Relaxed surfaces of Y12PdSe8Bi3 (C2/m)

Miller indices refer to the conventional cell with roughly a = 7.2 Å, b = 12.6 Å, c = 14.3 Å, beta = 109.7°. A slab's termination, or an adsorbate's site, needn't be the most stable one. Unless it was free, the lattice is the bulk crystal's, which may come from another functional.

A (10-2) slab (9 Bi, 3 Pd, 24 Se and 36 Y atoms), relaxed in RPBE:
72
Lattice="12.6781 0 0 0 16.9173 0 0 0 21.5883" pbc="T T F"
Bi 2.106 4.2 7.31
Bi 6.339 4.198 7.305
Bi 10.572 4.2 7.31
Se 6.339 8.613 7.747
Se 2.113 12.681 7.7
Se 10.565 12.681 7.7
Se 2.148 16.774 7.666
Se 6.339 16.77 7.736
Se 10.53 16.774 7.666
Y 0 6.481 7.83
Y 4.24 6.479 7.831
Y 8.438 6.479 7.831
Se 2.116 8.633 7.805
Se 10.562 8.633 7.805
Y 0 1.925 7.931
Y 4.232 1.958 7.932
Y 8.446 1.958 7.932
Pd 6.339 12.707 7.95
Y 4.219 14.702 8.028
Y 8.459 14.702 8.028
Y 4.254 10.701 8.081
Y 8.424 10.701 8.081
Y 0 14.74 8.147
Y 0 10.703 8.154
Se 0 2.047 10.687
Se 4.185 1.978 10.715
Se 8.493 1.978 10.715
Y 2.12 4.029 10.695
Y 6.339 3.987 10.719
Y 10.558 4.029 10.695
Bi 0 6.347 10.794
Bi 4.247 6.347 10.794
Bi 8.431 6.347 10.794
Y 6.339 12.747 10.807
Y 2.048 12.783 10.834
Y 10.63 12.783 10.834
Pd 0 14.806 10.794
Se 4.221 14.806 10.794
Se 8.457 14.806 10.794
Y 2.048 16.828 10.755
Y 10.63 16.828 10.755
Y 6.339 16.864 10.781
Y 2.12 8.665 10.893
Y 6.339 8.707 10.87
Y 10.558 8.665 10.893
Se 0 10.647 10.902
Se 4.185 10.716 10.874
Se 8.493 10.716 10.874
Y 0 1.991 13.434
Y 0 14.871 13.442
Y 4.254 1.993 13.507
Y 8.424 1.993 13.507
Y 4.219 14.909 13.56
Y 8.459 14.909 13.56
Pd 6.339 16.904 13.638
Y 4.232 10.736 13.656
Y 8.446 10.736 13.656
Y 0 10.769 13.658
Se 2.116 4.06 13.783
Se 6.339 4.081 13.842
Se 10.562 4.06 13.783
Y 0 6.212 13.758
Y 4.24 6.215 13.757
Y 8.438 6.215 13.757
Se 2.113 0.013 13.888
Se 10.565 0.013 13.888
Se 2.148 12.837 13.922
Se 6.339 12.841 13.852
Se 10.53 12.837 13.922
Bi 2.106 8.493 14.279
Bi 6.339 8.496 14.283
Bi 10.572 8.493 14.279

A (10-2) slab with N added as an adsorbate (9 Bi, 1 N, 3 Pd, 24 Se and 36 Y atoms), relaxed in RPBE with the first 48 atoms held:
73
Lattice="12.6781 0 0 0 16.9173 0 0 0 21.5883" pbc="T T F"
Bi 2.106 4.2 6.06
Bi 6.339 4.198 6.055
Bi 10.572 4.2 6.06
Se 2.148 16.774 6.416
Se 10.53 16.774 6.416
Se 6.339 8.613 6.497
Se 2.113 12.681 6.45
Se 10.565 12.681 6.45
Se 6.339 16.77 6.486
Y 0 6.481 6.58
Y 4.24 6.479 6.581
Y 8.438 6.479 6.581
Se 2.116 8.633 6.555
Se 10.562 8.633 6.555
Y 0 1.925 6.681
Y 4.232 1.958 6.682
Y 8.446 1.958 6.682
Pd 6.339 12.707 6.7
Y 4.254 10.701 6.831
Y 8.424 10.701 6.831
Y 4.219 14.702 6.778
Y 8.459 14.702 6.778
Y 0 10.703 6.904
Y 0 14.74 6.897
Se 0 2.047 9.437
Y 2.12 4.029 9.445
Y 10.558 4.029 9.445
Se 4.185 1.978 9.465
Se 8.493 1.978 9.465
Y 6.339 3.987 9.469
Bi 0 6.347 9.544
Bi 4.247 6.347 9.544
Bi 8.431 6.347 9.544
Pd 0 14.806 9.544
Se 4.221 14.806 9.544
Se 8.457 14.806 9.544
Y 2.048 16.828 9.505
Y 10.63 16.828 9.505
Y 6.339 16.864 9.531
Y 2.12 8.665 9.643
Y 6.339 8.707 9.62
Y 10.558 8.665 9.643
Se 4.185 10.716 9.624
Se 8.493 10.716 9.624
Y 6.339 12.747 9.557
Y 2.048 12.783 9.584
Y 10.63 12.783 9.584
Se 0 10.647 9.652
Y 8.477 2.01 12.223
Y 12.563 2.084 12.169
Y 12.603 14.817 12.187
Y 8.512 14.895 12.282
Y 4.184 1.825 12.43
Y 0.003 10.723 12.413
Y 8.422 10.724 12.405
Y 4.23 10.754 12.408
Pd 6.627 16.897 12.382
Se 1.814 0.04 12.513
Y 4.228 6.199 12.509
Y 8.419 6.226 12.507
Y 12.677 6.256 12.515
Y 4.133 15.071 12.456
Se 10.59 0.016 12.649
Se 6.32 4.05 12.576
Se 2.066 4.079 12.557
Se 10.542 4.133 12.568
Se 6.324 12.875 12.584
Se 2.099 12.816 12.699
Se 10.539 12.783 12.689
Bi 2.13 8.491 13.032
Bi 6.312 8.495 13.031
Bi 10.546 8.497 13.027
N 4.814 16.908 13.282

A (132) slab (9 Bi, 3 Pd, 24 Se and 36 Y atoms), relaxed in RPBE:
72
Lattice="12.6775 0 0 -4.2228 16.9151 0 0 0 21.6072" pbc="T T F"
Bi -1.065 11.583 7.319
Bi 3.168 11.595 7.311
Bi 7.408 11.591 7.318
Se 7.396 3.156 7.709
Se 11.62 3.155 7.711
Se -1.021 7.242 7.673
Se 7.358 7.246 7.676
Se 3.171 7.249 7.752
Y -3.153 13.887 7.835
Y 1.044 13.867 7.84
Y 5.285 13.854 7.845
Se -1.052 16.002 7.755
Se 3.171 16.019 7.817
Se 7.398 16.022 7.813
Y 1.06 9.349 7.94
Y 9.51 9.313 7.939
Y 5.279 9.352 7.939
Pd 3.169 3.177 7.959
Y 1.051 5.175 8.038
Y 5.288 5.174 8.036
Y 1.082 1.174 8.092
Y 5.26 1.172 8.092
Y 9.505 1.174 8.165
Y 9.508 5.213 8.157
Se 1.014 9.369 10.722
Se 5.326 9.375 10.722
Se 9.51 9.43 10.693
Y -1.06 11.414 10.707
Y 3.159 11.381 10.726
Y 7.413 11.418 10.705
Y 3.17 3.221 10.81
Y 7.46 3.253 10.845
Y 11.557 3.255 10.845
Se 1.051 5.278 10.805
Se 5.289 5.279 10.802
Pd 9.509 5.278 10.804
Y -1.121 7.304 10.762
Y 3.17 7.335 10.797
Y 7.46 7.301 10.762
Bi 1.058 13.736 10.804
Bi 5.274 13.714 10.807
Bi -3.157 13.757 10.8
Se 9.507 1.127 10.914
Se 1.014 1.181 10.885
Se 5.326 1.188 10.885
Y -1.042 16.09 10.881
Y 3.177 16.057 10.9
Y 7.382 16.053 10.902
Y 9.51 5.343 13.45
Y 9.512 9.382 13.442
Y 1.08 9.384 13.515
Y 5.258 9.382 13.516
Y 1.052 5.383 13.571
Y 5.289 5.381 13.569
Pd 3.171 7.38 13.648
Y 1.061 1.204 13.668
Y 5.279 1.207 13.668
Y 9.507 1.243 13.668
Se 7.397 11.45 13.794
Se -1.054 11.452 13.79
Y -3.168 13.618 13.762
Y 1.073 13.604 13.767
Y 5.27 13.585 13.772
Se 3.169 3.307 13.856
Se 7.361 3.314 13.934
Se 11.659 3.31 13.931
Se -1.056 7.4 13.898
Se 7.397 7.402 13.896
Se 3.169 11.469 13.853
Bi -1.052 15.877 14.296
Bi 3.182 15.888 14.288
Bi 7.386 15.881 14.289

A (132) slab with N added as an adsorbate (9 Bi, 1 N, 3 Pd, 24 Se and 36 Y atoms), relaxed in RPBE with the first 48 atoms held:
73
Lattice="12.6775 0 0 -4.2228 16.9151 0 0 0 21.6072" pbc="T T F"
Bi -1.065 11.583 6.069
Bi 3.168 11.595 6.061
Bi 7.408 11.591 6.068
Se -1.021 7.242 6.423
Se 7.358 7.246 6.426
Se 7.396 3.156 6.459
Se 11.62 3.155 6.461
Se 3.171 7.249 6.502
Se -1.052 16.002 6.505
Y -3.153 13.887 6.585
Y 1.044 13.867 6.59
Y 5.285 13.854 6.595
Se 3.171 16.019 6.567
Se 7.398 16.022 6.563
Pd 3.169 3.177 6.709
Y 1.06 9.349 6.69
Y 9.51 9.313 6.689
Y 5.279 9.352 6.689
Y 1.082 1.174 6.842
Y 5.26 1.172 6.842
Y 1.051 5.175 6.788
Y 5.288 5.174 6.786
Y 9.505 1.174 6.915
Y 9.508 5.213 6.907
Se 9.51 9.43 9.443
Y -1.121 7.304 9.512
Y 3.17 7.335 9.547
Y 7.46 7.301 9.512
Se 1.014 9.369 9.472
Se 5.326 9.375 9.472
Y -1.06 11.414 9.457
Y 3.159 11.381 9.476
Y 7.413 11.418 9.455
Se 1.014 1.181 9.635
Se 5.326 1.188 9.635
Y 3.17 3.221 9.56
Y 7.46 3.253 9.595
Y 11.557 3.255 9.595
Se 1.051 5.278 9.555
Se 5.289 5.279 9.552
Pd 9.509 5.278 9.554
Bi 1.058 13.736 9.554
Bi 5.274 13.714 9.557
Bi -3.157 13.757 9.55
Y -1.042 16.09 9.631
Y 3.177 16.057 9.65
Se 9.507 1.127 9.664
Y 7.382 16.053 9.652
Y 9.584 5.292 12.198
Y 1.034 9.404 12.233
Y 9.62 9.468 12.177
Y 0.997 5.365 12.293
Y 1.078 1.188 12.418
Y 5.292 1.217 12.421
Y 9.498 1.216 12.421
Pd 2.881 7.372 12.389
Y 5.327 9.22 12.437
Y 5.372 5.543 12.463
Se 7.689 7.426 12.52
Y 1.087 13.605 12.516
Y 5.284 13.589 12.528
Y -3.165 13.652 12.516
Se 3.183 3.339 12.587
Se 3.192 11.44 12.587
Se -1.036 11.517 12.576
Se 7.444 11.47 12.567
Se 7.405 3.298 12.717
Se 11.651 3.257 12.699
Se -1.079 7.405 12.658
Bi -1.026 15.889 13.037
Bi 3.182 15.876 13.044
Bi 7.388 15.884 13.04
N 4.692 7.384 13.285
